Relaxed structures from a DFT study of the B20 CoSi(001) / 7.8 Cl atoms per nm² / B20 CoSi(001) junction

They can include metastable forms and reference structures, such as a clean host or a free molecule. Learned potentials proposed many of the starting structures, and made any amorphous part.

One of the parted halves (Cl4Co40Si40), relaxed in r2SCAN with the first 32 atoms held:
84
Lattice="8.7648 0 0 0 8.7648 0 0 0 38" pbc="T T F"
Si 2.239 1.814 27.142
Si 6.621 1.814 27.142
Co 3.107 4.052 27.095
Co 7.489 4.052 27.095
Si 2.239 6.196 27.142
Si 6.621 6.196 27.142
Co 3.107 8.435 27.095
Co 7.489 8.435 27.095
Co 0.001 1.861 28.01
Co 4.383 1.861 28.01
Si 0.868 4.005 27.962
Si 5.251 4.005 27.962
Co 0.001 6.244 28.01
Co 4.383 6.244 28.01
Si 0.868 8.388 27.962
Si 5.251 8.388 27.962
Co 2.192 0.946 29.286
Co 6.574 0.946 29.286
Si 3.059 3.185 29.333
Si 7.442 3.185 29.333
Co 2.192 5.329 29.286
Co 6.574 5.329 29.286
Si 3.059 7.567 29.333
Si 7.442 7.567 29.333
Si 0.048 0.994 30.154
Si 4.43 0.994 30.154
Co 0.915 3.138 30.201
Co 5.298 3.138 30.201
Si 0.048 5.376 30.154
Si 4.43 5.376 30.154
Co 0.915 7.52 30.201
Co 5.298 7.52 30.201
Cl 2.914 4.17 18.624
Cl 7.291 4.178 18.624
Cl 2.916 8.563 18.622
Cl 7.295 8.56 18.623
Si 3.018 3.05 20.523
Si 7.399 3.052 20.522
Si 3.017 7.434 20.521
Si 7.4 7.435 20.522
Co 2.241 0.895 20.627
Co 6.624 0.896 20.627
Co 2.242 5.278 20.626
Co 6.623 5.28 20.626
Si 0.074 1.008 21.303
Si 4.457 1.008 21.305
Si 0.074 5.39 21.305
Si 4.457 5.39 21.305
Co 0.872 3.149 21.487
Co 5.255 3.148 21.488
Co 0.874 7.531 21.487
Co 5.255 7.531 21.487
Si 2.233 1.789 22.729
Si 6.615 1.789 22.729
Co 3.118 4.024 22.716
Co 7.5 4.024 22.715
Si 2.233 6.171 22.729
Si 6.615 6.172 22.729
Co 3.118 8.406 22.715
Co 7.5 8.407 22.716
Co 4.359 1.864 23.632
Co 8.741 1.864 23.632
Si 0.868 4.008 23.571
Si 5.251 4.008 23.571
Co 4.359 6.247 23.631
Co 8.742 6.247 23.632
Si 0.868 8.391 23.571
Si 5.251 8.39 23.571
Co 2.189 0.949 24.906
Co 6.572 0.949 24.905
Si 3.053 3.19 24.946
Si 7.435 3.191 24.946
Co 2.19 5.331 24.905
Co 6.573 5.332 24.905
Si 3.052 7.573 24.945
Si 7.435 7.573 24.946
Si 0.047 0.998 25.766
Si 4.43 0.998 25.766
Co 0.914 3.144 25.818
Co 5.297 3.144 25.818
Si 0.047 5.38 25.766
Si 4.43 5.38 25.765
Co 0.914 7.527 25.818
Co 5.297 7.526 25.818

One of the parted halves (Cl2Co40Si40), relaxed in r2SCAN with the first 32 atoms held:
82
Lattice="8.7648 0 0 0 8.7648 0 0 0 38" pbc="T T F"
Si 2.239 1.814 27.142
Si 6.621 1.814 27.142
Co 3.107 4.052 27.095
Co 7.489 4.052 27.095
Si 2.239 6.196 27.142
Si 6.621 6.196 27.142
Co 3.107 8.435 27.095
Co 7.489 8.435 27.095
Co 0.001 1.861 28.01
Co 4.383 1.861 28.01
Si 0.868 4.005 27.962
Si 5.251 4.005 27.962
Co 0.001 6.244 28.01
Co 4.383 6.244 28.01
Si 0.868 8.388 27.962
Si 5.251 8.388 27.962
Co 2.192 0.946 29.286
Co 6.574 0.946 29.286
Si 3.059 3.185 29.333
Si 7.442 3.185 29.333
Co 2.192 5.329 29.286
Co 6.574 5.329 29.286
Si 3.059 7.567 29.333
Si 7.442 7.567 29.333
Si 0.048 0.994 30.154
Si 4.43 0.994 30.154
Co 0.915 3.138 30.201
Co 5.298 3.138 30.201
Si 0.048 5.376 30.154
Si 4.43 5.376 30.154
Co 0.915 7.52 30.201
Co 5.298 7.52 30.201
Cl 2.878 4.175 18.61
Cl 2.879 8.562 18.61
Si 3.009 3.047 20.52
Si 3.01 7.43 20.52
Co 2.233 0.898 20.621
Si 7.424 3.095 20.643
Co 2.234 5.282 20.62
Si 7.424 7.477 20.643
Co 6.623 0.917 20.668
Co 6.624 5.299 20.668
Si 0.062 0.981 21.256
Si 4.44 0.998 21.302
Si 0.062 5.363 21.255
Si 4.441 5.38 21.303
Co 5.251 3.136 21.45
Co 5.251 7.519 21.45
Co 0.88 3.139 21.478
Co 0.88 7.521 21.478
Si 2.229 1.782 22.733
Co 3.117 4.018 22.703
Si 2.229 6.164 22.733
Co 3.117 8.4 22.703
Si 6.621 1.812 22.754
Co 7.496 4.038 22.752
Si 6.621 6.194 22.754
Co 7.496 8.42 22.752
Co 4.368 1.866 23.618
Co 8.751 1.861 23.629
Si 0.874 4.008 23.571
Si 5.248 4.011 23.565
Co 4.368 6.249 23.618
Co 8.752 6.243 23.63
Si 0.873 8.391 23.57
Si 5.248 8.393 23.565
Co 2.194 0.948 24.906
Co 6.57 0.952 24.911
Si 3.054 3.187 24.943
Co 2.194 5.33 24.906
Co 6.57 5.335 24.911
Si 3.054 7.57 24.943
Si 7.438 3.186 24.955
Si 7.438 7.568 24.955
Si 0.049 0.997 25.766
Si 4.428 0.998 25.764
Co 0.916 3.143 25.814
Co 5.293 3.144 25.814
Si 0.049 5.38 25.766
Si 4.428 5.38 25.764
Co 0.916 7.525 25.814
Co 5.293 7.526 25.814

One of the parted halves (Cl3Co40Si40), relaxed in r2SCAN with the first 32 atoms held:
83
Lattice="8.7648 0 0 0 8.7648 0 0 0 38" pbc="T T F"
Si 0.047 0.868 6.547
Si 4.429 0.868 6.547
Co 0.915 3.106 6.5
Co 5.297 3.106 6.5
Si 0.047 5.25 6.547
Si 4.429 5.25 6.547
Co 0.915 7.488 6.5
Co 5.297 7.488 6.5
Co 2.191 0.915 7.415
Co 6.574 0.915 7.415
Si 3.059 3.059 7.368
Si 7.441 3.059 7.368
Co 2.191 5.297 7.415
Co 6.574 5.297 7.415
Si 3.059 7.441 7.368
Si 7.441 7.441 7.368
Co 0 0 8.691
Co 4.382 0 8.691
Si 0.868 2.238 8.738
Si 5.25 2.238 8.738
Co 0 4.382 8.691
Co 4.382 4.382 8.691
Si 0.868 6.621 8.738
Si 5.25 6.621 8.738
Si 2.238 0.047 9.559
Si 6.621 0.047 9.559
Co 3.106 2.191 9.606
Co 7.488 2.191 9.606
Si 2.238 4.429 9.559
Si 6.621 4.429 9.559
Co 3.106 6.574 9.606
Co 7.488 6.574 9.606
Si 0.049 0.864 10.936
Si 4.43 0.864 10.937
Co 0.913 3.099 10.887
Co 5.296 3.099 10.887
Si 0.047 5.245 10.936
Si 4.428 5.246 10.934
Co 0.915 7.482 10.884
Co 5.294 7.482 10.884
Si 7.436 7.44 11.747
Co 2.194 0.912 11.796
Co 6.573 0.911 11.798
Si 3.053 3.053 11.757
Si 7.438 3.052 11.755
Co 2.191 5.294 11.796
Co 6.57 5.292 11.786
Si 3.054 7.436 11.757
Si 0.871 2.237 13.132
Si 5.251 2.234 13.135
Co 4.36 4.379 13.072
Co 8.743 4.382 13.074
Si 0.872 6.616 13.129
Si 5.248 6.617 13.129
Co 4.367 8.76 13.08
Co 8.75 8.763 13.069
Si 6.621 4.446 13.946
Si 2.238 0.075 13.966
Si 6.616 0.062 13.974
Co 3.12 2.225 13.995
Co 7.5 2.212 13.989
Si 2.226 4.459 13.975
Co 3.115 6.6 13.987
Co 7.498 6.593 13.951
Co 0.873 3.104 15.219
Co 5.269 3.116 15.222
Co 0.883 7.48 15.217
Co 5.243 7.467 15.234
Si 0.082 0.864 15.392
Si 4.462 0.861 15.395
Si 4.436 5.236 15.401
Si 0.057 5.255 15.46
Co 6.613 5.345 16.028
Co 6.636 0.939 16.093
Co 2.245 0.962 16.073
Co 2.236 5.348 16.084
Si 7.417 7.534 16.066
Si 3.013 3.194 16.18
Si 7.418 3.192 16.156
Si 3.019 7.575 16.181
Cl 2.913 2.062 18.078
Cl 7.305 2.102 18.077
Cl 2.889 6.461 18.093

One of the parted halves (Cl3Co40Si40), relaxed in r2SCAN with the first 32 atoms held:
83
Lattice="8.7648 0 0 0 8.7648 0 0 0 38" pbc="T T F"
Si 2.239 1.814 27.142
Si 6.621 1.814 27.142
Co 3.107 4.052 27.095
Co 7.489 4.052 27.095
Si 2.239 6.196 27.142
Si 6.621 6.196 27.142
Co 3.107 8.435 27.095
Co 7.489 8.435 27.095
Co 0.001 1.861 28.01
Co 4.383 1.861 28.01
Si 0.868 4.005 27.962
Si 5.251 4.005 27.962
Co 0.001 6.244 28.01
Co 4.383 6.244 28.01
Si 0.868 8.388 27.962
Si 5.251 8.388 27.962
Co 2.192 0.946 29.286
Co 6.574 0.946 29.286
Si 3.059 3.185 29.333
Si 7.442 3.185 29.333
Co 2.192 5.329 29.286
Co 6.574 5.329 29.286
Si 3.059 7.567 29.333
Si 7.442 7.567 29.333
Si 0.048 0.994 30.154
Si 4.43 0.994 30.154
Co 0.915 3.138 30.201
Co 5.298 3.138 30.201
Si 0.048 5.376 30.154
Si 4.43 5.376 30.154
Co 0.915 7.52 30.201
Co 5.298 7.52 30.201
Cl 2.898 4.162 18.608
Cl 7.302 8.522 18.624
Cl 2.917 8.566 18.624
Si 3.02 3.05 20.521
Si 3.012 7.431 20.522
Si 7.419 7.434 20.545
Co 2.244 0.9 20.629
Co 6.635 0.922 20.609
Si 7.417 3.093 20.636
Co 2.234 5.277 20.617
Co 6.612 5.281 20.673
Si 0.056 5.371 21.241
Si 0.081 0.998 21.309
Si 4.462 1.001 21.307
Si 4.435 5.39 21.298
Co 0.883 3.147 21.484
Co 5.242 3.159 21.467
Co 0.874 7.522 21.481
Co 5.269 7.51 21.479
Si 2.238 1.786 22.736
Si 6.616 1.798 22.727
Co 3.115 4.025 22.714
Si 2.225 6.165 22.726
Co 3.121 8.4 22.706
Co 7.5 8.413 22.712
Co 7.497 4.033 22.75
Si 6.62 6.18 22.755
Co 4.367 1.865 23.622
Co 8.75 1.863 23.633
Si 0.871 4.011 23.573
Si 5.247 4.009 23.573
Co 4.36 6.246 23.629
Co 8.742 6.244 23.627
Si 0.871 8.388 23.568
Si 5.252 8.391 23.566
Co 2.194 0.948 24.906
Co 6.572 0.95 24.903
Si 3.054 3.189 24.945
Co 2.191 5.332 24.905
Co 6.57 5.334 24.915
Si 3.053 7.572 24.944
Si 7.438 7.574 24.946
Si 7.436 3.185 24.954
Si 0.049 0.997 25.765
Si 4.43 0.998 25.764
Co 0.915 3.144 25.817
Co 5.294 3.144 25.817
Si 0.048 5.381 25.765
Si 4.428 5.38 25.767
Co 0.914 7.526 25.814
Co 5.297 7.527 25.814

One of the parted halves (Cl2Co40Si40), relaxed in r2SCAN with the first 32 atoms held:
82
Lattice="8.7648 0 0 0 8.7648 0 0 0 38" pbc="T T F"
Si 0.047 0.868 6.547
Si 4.429 0.868 6.547
Co 0.915 3.106 6.5
Co 5.297 3.106 6.5
Si 0.047 5.25 6.547
Si 4.429 5.25 6.547
Co 0.915 7.488 6.5
Co 5.297 7.488 6.5
Co 2.191 0.915 7.415
Co 6.574 0.915 7.415
Si 3.059 3.059 7.368
Si 7.441 3.059 7.368
Co 2.191 5.297 7.415
Co 6.574 5.297 7.415
Si 3.059 7.441 7.368
Si 7.441 7.441 7.368
Co 0 0 8.691
Co 4.382 0 8.691
Si 0.868 2.238 8.738
Si 5.25 2.238 8.738
Co 0 4.382 8.691
Co 4.382 4.382 8.691
Si 0.868 6.621 8.738
Si 5.25 6.621 8.738
Si 2.238 0.047 9.559
Si 6.621 0.047 9.559
Co 3.106 2.191 9.606
Co 7.488 2.191 9.606
Si 2.238 4.429 9.559
Si 6.621 4.429 9.559
Co 3.106 6.574 9.606
Co 7.488 6.574 9.606
Si 0.048 0.864 10.937
Si 4.432 0.865 10.936
Co 0.909 3.101 10.889
Co 5.298 3.102 10.889
Si 0.043 5.245 10.937
Si 4.427 5.246 10.934
Co 0.913 7.482 10.886
Co 5.294 7.483 10.885
Si 3.053 3.055 11.749
Si 3.053 7.44 11.749
Si 7.435 7.445 11.748
Co 2.192 0.911 11.793
Co 6.574 0.914 11.798
Si 7.438 3.054 11.757
Co 2.185 5.288 11.789
Co 6.571 5.294 11.789
Co 4.371 0.001 13.075
Si 0.864 2.234 13.135
Si 5.253 2.234 13.136
Co 4.358 4.377 13.069
Co 8.738 4.379 13.086
Si 0.865 6.611 13.125
Si 5.247 6.617 13.134
Co 8.755 8.762 13.075
Si 6.605 4.45 13.946
Co 3.12 6.58 13.948
Si 2.252 0.059 13.969
Si 6.617 0.062 13.971
Co 3.102 2.2 13.971
Co 7.503 2.219 14.004
Si 2.229 4.439 13.951
Co 7.486 6.592 13.95
Co 0.866 3.127 15.248
Co 5.274 3.123 15.229
Co 0.901 7.489 15.208
Co 5.226 7.484 15.253
Si 0.089 0.869 15.395
Si 4.463 0.892 15.407
Si 0.023 5.283 15.496
Si 4.407 5.258 15.481
Co 2.214 5.345 16.036
Co 6.588 5.349 16.032
Co 6.64 0.928 16.09
Co 2.274 0.996 16.123
Si 3.041 3.168 16.085
Si 3.037 7.509 16.14
Si 7.426 7.527 16.066
Si 7.411 3.204 16.154
Cl 7.279 2.113 18.074
Cl 2.697 8.633 18.086

One of the parted halves (Cl4Co40Si40), relaxed in r2SCAN with the first 32 atoms held:
84
Lattice="8.7648 0 0 0 8.7648 0 0 0 38" pbc="T T F"
Si 2.239 1.814 27.142
Si 6.621 1.814 27.142
Co 3.107 4.052 27.095
Co 7.489 4.052 27.095
Si 2.239 6.196 27.142
Si 6.621 6.196 27.142
Co 3.107 8.435 27.095
Co 7.489 8.435 27.095
Co 0.001 1.861 28.01
Co 4.383 1.861 28.01
Si 0.868 4.005 27.962
Si 5.251 4.005 27.962
Co 0.001 6.244 28.01
Co 4.383 6.244 28.01
Si 0.868 8.388 27.962
Si 5.251 8.388 27.962
Co 2.192 0.946 29.286
Co 6.574 0.946 29.286
Si 3.059 3.185 29.333
Si 7.442 3.185 29.333
Co 2.192 5.329 29.286
Co 6.574 5.329 29.286
Si 3.059 7.567 29.333
Si 7.442 7.567 29.333
Si 0.048 0.994 30.154
Si 4.43 0.994 30.154
Co 0.915 3.138 30.201
Co 5.298 3.138 30.201
Si 0.048 5.376 30.154
Si 4.43 5.376 30.154
Co 0.915 7.52 30.201
Co 5.298 7.52 30.201
Cl 2.91 4.173 18.624
Cl 7.291 4.177 18.623
Cl 2.91 8.564 18.622
Cl 7.292 8.557 18.623
Si 3.019 3.05 20.523
Si 7.401 3.052 20.522
Si 3.017 7.434 20.521
Si 7.402 7.435 20.522
Co 2.242 0.896 20.627
Co 6.625 0.897 20.626
Co 2.242 5.279 20.625
Co 6.624 5.28 20.625
Si 0.075 1.008 21.304
Si 4.458 1.007 21.304
Si 0.075 5.39 21.304
Si 4.457 5.39 21.304
Co 0.873 3.149 21.488
Co 5.255 3.148 21.487
Co 0.874 7.531 21.487
Co 5.255 7.531 21.487
Si 2.234 1.789 22.729
Si 6.616 1.789 22.729
Co 3.118 4.025 22.716
Co 7.5 4.025 22.715
Si 2.234 6.171 22.729
Si 6.616 6.172 22.729
Co 3.118 8.407 22.715
Co 7.5 8.407 22.715
Co 4.36 1.864 23.632
Co 8.742 1.865 23.632
Si 0.868 4.009 23.571
Si 5.251 4.008 23.571
Co 4.36 6.247 23.631
Co 8.742 6.247 23.631
Si 0.868 8.391 23.571
Si 5.251 8.39 23.571
Co 2.19 0.949 24.906
Co 6.572 0.949 24.905
Si 3.053 3.191 24.946
Si 7.435 3.191 24.946
Co 2.19 5.332 24.905
Co 6.573 5.332 24.905
Si 3.052 7.573 24.945
Si 7.435 7.573 24.946
Si 0.047 0.998 25.766
Si 4.43 0.998 25.766
Co 0.915 3.145 25.818
Co 5.297 3.144 25.817
Si 0.048 5.38 25.765
Si 4.43 5.38 25.765
Co 0.914 7.527 25.818
Co 5.297 7.526 25.818

One of the parted halves (Cl3Co40Si40), relaxed in r2SCAN with the first 32 atoms held:
83
Lattice="8.7648 0 0 0 8.7648 0 0 0 38" pbc="T T F"
Si 0.047 0.868 6.547
Si 4.429 0.868 6.547
Co 0.915 3.106 6.5
Co 5.297 3.106 6.5
Si 0.047 5.25 6.547
Si 4.429 5.25 6.547
Co 0.915 7.488 6.5
Co 5.297 7.488 6.5
Co 2.191 0.915 7.415
Co 6.574 0.915 7.415
Si 3.059 3.059 7.368
Si 7.441 3.059 7.368
Co 2.191 5.297 7.415
Co 6.574 5.297 7.415
Si 3.059 7.441 7.368
Si 7.441 7.441 7.368
Co 0 0 8.691
Co 4.382 0 8.691
Si 0.868 2.238 8.738
Si 5.25 2.238 8.738
Co 0 4.382 8.691
Co 4.382 4.382 8.691
Si 0.868 6.621 8.738
Si 5.25 6.621 8.738
Si 2.238 0.047 9.559
Si 6.621 0.047 9.559
Co 3.106 2.191 9.606
Co 7.488 2.191 9.606
Si 2.238 4.429 9.559
Si 6.621 4.429 9.559
Co 3.106 6.574 9.606
Co 7.488 6.574 9.606
Si 0.05 0.865 10.934
Si 4.43 0.864 10.937
Co 0.915 3.102 10.886
Co 5.293 3.1 10.887
Si 0.048 5.247 10.936
Si 4.426 5.246 10.937
Co 0.914 7.483 10.886
Co 5.295 7.482 10.885
Si 7.437 3.055 11.748
Si 7.436 7.438 11.748
Co 2.193 0.915 11.796
Co 6.571 0.91 11.796
Si 3.053 3.056 11.758
Co 2.191 5.296 11.796
Co 6.569 5.288 11.788
Si 3.053 7.44 11.756
Co 8.748 0.001 13.067
Si 0.874 2.237 13.131
Si 5.247 2.233 13.133
Co 4.364 4.379 13.082
Co 8.746 4.379 13.07
Si 0.871 6.62 13.135
Si 5.248 6.616 13.124
Co 4.366 8.759 13.079
Si 6.624 4.436 13.949
Co 7.505 6.581 13.95
Si 2.233 0.077 13.968
Si 6.634 0.056 13.976
Co 3.125 2.229 14
Co 7.487 2.194 13.965
Si 2.228 4.463 13.97
Co 3.108 6.609 13.99
Co 0.888 3.111 15.221
Co 5.256 3.117 15.243
Co 0.859 7.492 15.233
Co 5.276 7.49 15.207
Si 0.076 0.886 15.412
Si 4.464 0.866 15.401
Si 4.439 5.257 15.4
Si 0.06 5.261 15.464
Co 6.617 5.342 16.034
Co 2.245 0.962 16.068
Co 6.655 0.996 16.129
Si 7.433 3.166 16.082
Co 2.239 5.352 16.085
Si 7.425 7.513 16.14
Si 3.017 3.197 16.182
Si 3.028 7.579 16.175
Cl 2.891 2.077 18.082
Cl 2.895 6.454 18.087
Cl 7.089 8.631 18.085

One of the parted halves (Cl3Co40Si40), relaxed in r2SCAN with the first 32 atoms held:
83
Lattice="8.7648 0 0 0 8.7648 0 0 0 38" pbc="T T F"
Si 2.239 1.814 27.142
Si 6.621 1.814 27.142
Co 3.107 4.052 27.095
Co 7.489 4.052 27.095
Si 2.239 6.196 27.142
Si 6.621 6.196 27.142
Co 3.107 8.435 27.095
Co 7.489 8.435 27.095
Co 0.001 1.861 28.01
Co 4.383 1.861 28.01
Si 0.868 4.005 27.962
Si 5.251 4.005 27.962
Co 0.001 6.244 28.01
Co 4.383 6.244 28.01
Si 0.868 8.388 27.962
Si 5.251 8.388 27.962
Co 2.192 0.946 29.286
Co 6.574 0.946 29.286
Si 3.059 3.185 29.333
Si 7.442 3.185 29.333
Co 2.192 5.329 29.286
Co 6.574 5.329 29.286
Si 3.059 7.567 29.333
Si 7.442 7.567 29.333
Si 0.048 0.994 30.154
Si 4.43 0.994 30.154
Co 0.915 3.138 30.201
Co 5.298 3.138 30.201
Si 0.048 5.376 30.154
Si 4.43 5.376 30.154
Co 0.915 7.52 30.201
Co 5.298 7.52 30.201
Cl 2.887 4.16 18.608
Cl 7.299 8.521 18.625
Cl 2.909 8.561 18.624
Si 3.018 3.048 20.521
Si 3.012 7.429 20.522
Si 7.418 7.432 20.546
Co 2.243 0.897 20.63
Co 6.634 0.921 20.609
Si 7.417 3.091 20.637
Co 2.234 5.276 20.617
Co 6.612 5.278 20.674
Si 0.056 5.37 21.238
Si 0.081 0.997 21.308
Si 4.46 1 21.305
Si 4.434 5.389 21.298
Co 0.882 3.145 21.484
Co 5.242 3.157 21.467
Co 0.872 7.52 21.482
Co 5.268 7.508 21.48
Si 2.237 1.784 22.735
Si 6.615 1.797 22.726
Co 3.115 4.023 22.713
Si 2.225 6.164 22.725
Co 3.12 8.398 22.706
Co 7.499 8.412 22.712
Co 7.497 4.032 22.751
Si 6.619 6.179 22.755
Co 4.366 1.864 23.621
Co 8.75 1.862 23.633
Si 0.871 4.01 23.573
Si 5.247 4.008 23.572
Co 4.359 6.246 23.629
Co 8.742 6.244 23.627
Si 0.871 8.388 23.569
Si 5.251 8.391 23.566
Co 2.194 0.947 24.906
Co 6.573 0.949 24.902
Si 3.054 3.189 24.944
Co 2.191 5.331 24.905
Co 6.57 5.333 24.914
Si 3.053 7.572 24.944
Si 7.438 7.573 24.946
Si 7.436 3.185 24.954
Si 0.05 0.997 25.765
Si 4.431 0.997 25.763
Co 0.916 3.144 25.817
Co 5.295 3.144 25.817
Si 0.048 5.381 25.766
Si 4.428 5.38 25.767
Co 0.915 7.526 25.814
Co 5.297 7.527 25.814

One of the parted halves (Cl4Co40Si40), relaxed in r2SCAN with the first 32 atoms held:
84
Lattice="8.7648 0 0 0 8.7648 0 0 0 38" pbc="T T F"
Si 0.047 0.868 6.547
Si 4.429 0.868 6.547
Co 0.915 3.106 6.5
Co 5.297 3.106 6.5
Si 0.047 5.25 6.547
Si 4.429 5.25 6.547
Co 0.915 7.488 6.5
Co 5.297 7.488 6.5
Co 2.191 0.915 7.415
Co 6.574 0.915 7.415
Si 3.059 3.059 7.368
Si 7.441 3.059 7.368
Co 2.191 5.297 7.415
Co 6.574 5.297 7.415
Si 3.059 7.441 7.368
Si 7.441 7.441 7.368
Co 0 0 8.691
Co 4.382 0 8.691
Si 0.868 2.238 8.738
Si 5.25 2.238 8.738
Co 0 4.382 8.691
Co 4.382 4.382 8.691
Si 0.868 6.621 8.738
Si 5.25 6.621 8.738
Si 2.238 0.047 9.559
Si 6.621 0.047 9.559
Co 3.106 2.191 9.606
Co 7.488 2.191 9.606
Si 2.238 4.429 9.559
Si 6.621 4.429 9.559
Co 3.106 6.574 9.606
Co 7.488 6.574 9.606
Si 0.045 0.863 10.938
Si 4.432 0.866 10.934
Co 0.911 3.1 10.884
Co 5.298 3.102 10.884
Si 0.046 5.246 10.938
Si 4.432 5.249 10.934
Co 0.911 7.483 10.884
Co 5.298 7.485 10.884
Si 3.052 3.053 11.749
Si 3.051 7.436 11.749
Co 2.187 0.907 11.795
Co 6.573 0.917 11.799
Si 7.435 3.058 11.756
Co 2.187 5.29 11.795
Co 6.573 5.299 11.799
Si 7.435 7.44 11.756
Si 0.866 2.234 13.126
Si 5.251 2.241 13.135
Co 4.362 4.38 13.063
Co 8.743 4.378 13.079
Si 0.866 6.617 13.127
Si 5.251 6.623 13.135
Co 4.362 8.763 13.063
Co 8.743 8.76 13.079
Si 2.254 0.062 13.98
Si 6.612 0.078 13.972
Co 3.113 2.197 13.958
Co 7.496 2.232 13.996
Si 2.254 4.444 13.98
Si 6.612 4.46 13.972
Co 3.113 6.58 13.958
Co 7.496 6.614 13.995
Co 0.892 3.117 15.212
Co 5.242 3.116 15.235
Co 0.892 7.499 15.212
Co 5.242 7.499 15.235
Si 0.08 0.877 15.403
Si 4.454 0.887 15.411
Si 0.079 5.259 15.403
Si 4.453 5.27 15.411
Co 2.263 1.019 16.111
Co 6.628 0.971 16.073
Co 2.262 5.402 16.111
Co 6.628 5.354 16.073
Si 3.037 3.171 16.188
Si 7.411 3.201 16.181
Si 3.037 7.554 16.188
Si 7.411 7.583 16.181
Cl 7.264 2.074 18.079
Cl 2.707 4.359 18.103
Cl 7.263 6.456 18.079
Cl 2.707 8.741 18.103

One of the parted halves (Cl2Co40Si40), relaxed in r2SCAN with the first 32 atoms held:
82
Lattice="8.7648 0 0 0 8.7648 0 0 0 38" pbc="T T F"
Si 2.239 1.814 27.142
Si 6.621 1.814 27.142
Co 3.107 4.052 27.095
Co 7.489 4.052 27.095
Si 2.239 6.196 27.142
Si 6.621 6.196 27.142
Co 3.107 8.435 27.095
Co 7.489 8.435 27.095
Co 0.001 1.861 28.01
Co 4.383 1.861 28.01
Si 0.868 4.005 27.962
Si 5.251 4.005 27.962
Co 0.001 6.244 28.01
Co 4.383 6.244 28.01
Si 0.868 8.388 27.962
Si 5.251 8.388 27.962
Co 2.192 0.946 29.286
Co 6.574 0.946 29.286
Si 3.059 3.185 29.333
Si 7.442 3.185 29.333
Co 2.192 5.329 29.286
Co 6.574 5.329 29.286
Si 3.059 7.567 29.333
Si 7.442 7.567 29.333
Si 0.048 0.994 30.154
Si 4.43 0.994 30.154
Co 0.915 3.138 30.201
Co 5.298 3.138 30.201
Si 0.048 5.376 30.154
Si 4.43 5.376 30.154
Co 0.915 7.52 30.201
Co 5.298 7.52 30.201
Cl 7.081 1.993 18.615
Cl 2.895 8.515 18.628
Si 3.029 7.422 20.547
Co 2.259 0.935 20.611
Co 6.657 0.866 20.578
Si 3.045 3.1 20.634
Si 7.42 3.118 20.561
Si 7.424 7.459 20.616
Co 2.207 5.278 20.669
Co 6.598 5.282 20.664
Si 4.406 5.344 21.205
Si 0.026 5.368 21.22
Si 0.081 0.97 21.293
Si 4.472 0.992 21.306
Co 0.845 3.143 21.448
Co 5.284 3.137 21.492
Co 0.893 7.503 21.472
Co 5.249 7.5 21.452
Si 2.235 1.799 22.73
Si 6.635 1.803 22.731
Si 6.612 6.188 22.749
Co 3.122 8.408 22.697
Co 7.486 8.426 22.73
Co 3.105 4.034 22.75
Co 7.504 4.047 22.752
Si 2.223 6.176 22.755
Co 4.373 1.864 23.626
Co 8.755 1.861 23.625
Si 0.866 4.009 23.567
Si 5.248 4.016 23.576
Co 4.357 6.247 23.615
Co 8.742 6.249 23.632
Si 0.871 8.393 23.565
Si 5.247 8.392 23.565
Co 2.193 0.947 24.902
Co 6.576 0.95 24.907
Co 2.189 5.332 24.912
Co 6.569 5.338 24.911
Si 3.056 7.572 24.943
Si 3.053 3.181 24.953
Si 7.437 3.186 24.952
Si 7.436 7.572 24.952
Si 0.051 0.997 25.765
Si 4.432 0.997 25.764
Co 0.913 3.143 25.816
Co 5.296 3.144 25.815
Si 0.046 5.38 25.766
Si 4.426 5.382 25.764
Co 0.916 7.525 25.812
Co 5.293 7.525 25.812

One of the parted halves (Cl3Co40Si40, net moment 1 μB), relaxed in r2SCAN with the first 32 atoms held:
83
Lattice="8.7648 0 0 0 8.7648 0 0 0 38" pbc="T T F"
Si 0.047 0.868 6.547
Si 4.429 0.868 6.547
Co 0.915 3.106 6.5
Co 5.297 3.106 6.5
Si 0.047 5.25 6.547
Si 4.429 5.25 6.547
Co 0.915 7.488 6.5
Co 5.297 7.488 6.5
Co 2.191 0.915 7.415
Co 6.574 0.915 7.415
Si 3.059 3.059 7.368
Si 7.441 3.059 7.368
Co 2.191 5.297 7.415
Co 6.574 5.297 7.415
Si 3.059 7.441 7.368
Si 7.441 7.441 7.368
Co 0 0 8.691
Co 4.382 0 8.691
Si 0.868 2.238 8.738
Si 5.25 2.238 8.738
Co 0 4.382 8.691
Co 4.382 4.382 8.691
Si 0.868 6.621 8.738
Si 5.25 6.621 8.738
Si 2.238 0.047 9.559
Si 6.621 0.047 9.559
Co 3.106 2.191 9.606
Co 7.488 2.191 9.606
Si 2.238 4.429 9.559
Si 6.621 4.429 9.559
Co 3.106 6.574 9.606
Co 7.488 6.574 9.606
Si 0.052 0.873 10.944
Co 0.913 3.11 10.896
Co 5.301 3.104 10.897
Si 0.052 5.255 10.947
Si 4.431 5.253 10.944
Co 0.917 7.49 10.894
Co 5.294 7.488 10.893
Si 4.433 0.87 10.951
Si 7.439 7.448 11.75
Co 2.189 0.919 11.802
Co 6.582 0.919 11.813
Si 3.056 3.061 11.757
Si 7.442 3.056 11.763
Co 2.193 5.306 11.81
Co 6.578 5.301 11.796
Si 3.056 7.447 11.764
Si 0.872 2.244 13.147
Si 5.263 2.23 13.147
Co 4.372 4.376 13.083
Co 8.731 4.379 13.096
Si 0.876 6.618 13.145
Si 5.254 6.618 13.145
Co 4.369 8.756 13.096
Co 8.758 8.762 13.085
Si 6.604 4.443 13.941
Si 6.639 0.048 13.97
Si 2.236 0.085 13.961
Co 3.125 2.24 13.99
Si 2.239 4.459 13.963
Co 3.123 6.586 14.05
Co 7.5 6.584 13.968
Co 7.511 2.194 14.062
Co 5.291 3.109 15.24
Co 0.911 3.164 15.233
Co 0.903 7.493 15.239
Co 5.287 7.52 15.251
Si 0.103 0.867 15.421
Si 4.443 0.892 15.405
Si 4.428 5.23 15.408
Si 0.012 5.303 15.558
Co 2.251 0.989 16.061
Co 6.568 5.349 16.081
Si 7.445 7.464 16.136
Co 6.613 0.892 16.206
Si 3.066 3.149 16.192
Si 7.452 3.236 16.156
Co 2.209 5.309 16.197
Si 3.055 7.64 16.157
Cl 2.882 2.069 18.124
Cl 7.402 2.16 18.075
Cl 3.029 6.524 18.068
